Relaxed structures: P63/mmc BN(0001) on Fd-3m C(111)

1 cell of BN(0001) on 1 of C(111), with [2-1-10] along [10-1]; the film is strained by +0.6% and +0.6% in the plane and +0.5% along its normal. The learned potential PET-MAD placed the film on the substrate, for up to three pairs of terminations. DFT then relaxed up to 6 Å on each side of the interface, with the rest of the substrate held and the rest of the film rigid, and the same atoms of each slab alone.

The slab of Fd-3m C(111) alone (C14H), relaxed in r2SCAN+rVV10:
15
Lattice="2.5165 0 0 -1.2582 2.1793 0 0 0 28" pbc="T T F"
H 1.26 0.726 7.024
C 1.259 0.726 8.124
C 0.001 1.452 8.608
C 0 1.452 10.15
C -1.258 2.179 10.662
C 0 0 12.2
C 1.258 0.726 12.713
C 1.258 0.726 14.255
C 0 1.453 14.768
C 0 1.453 16.309
C 0 0 16.823
C 0 0 18.379
C 1.259 0.726 18.863
C 1.257 0.728 20.548
C -0.001 1.454 20.816
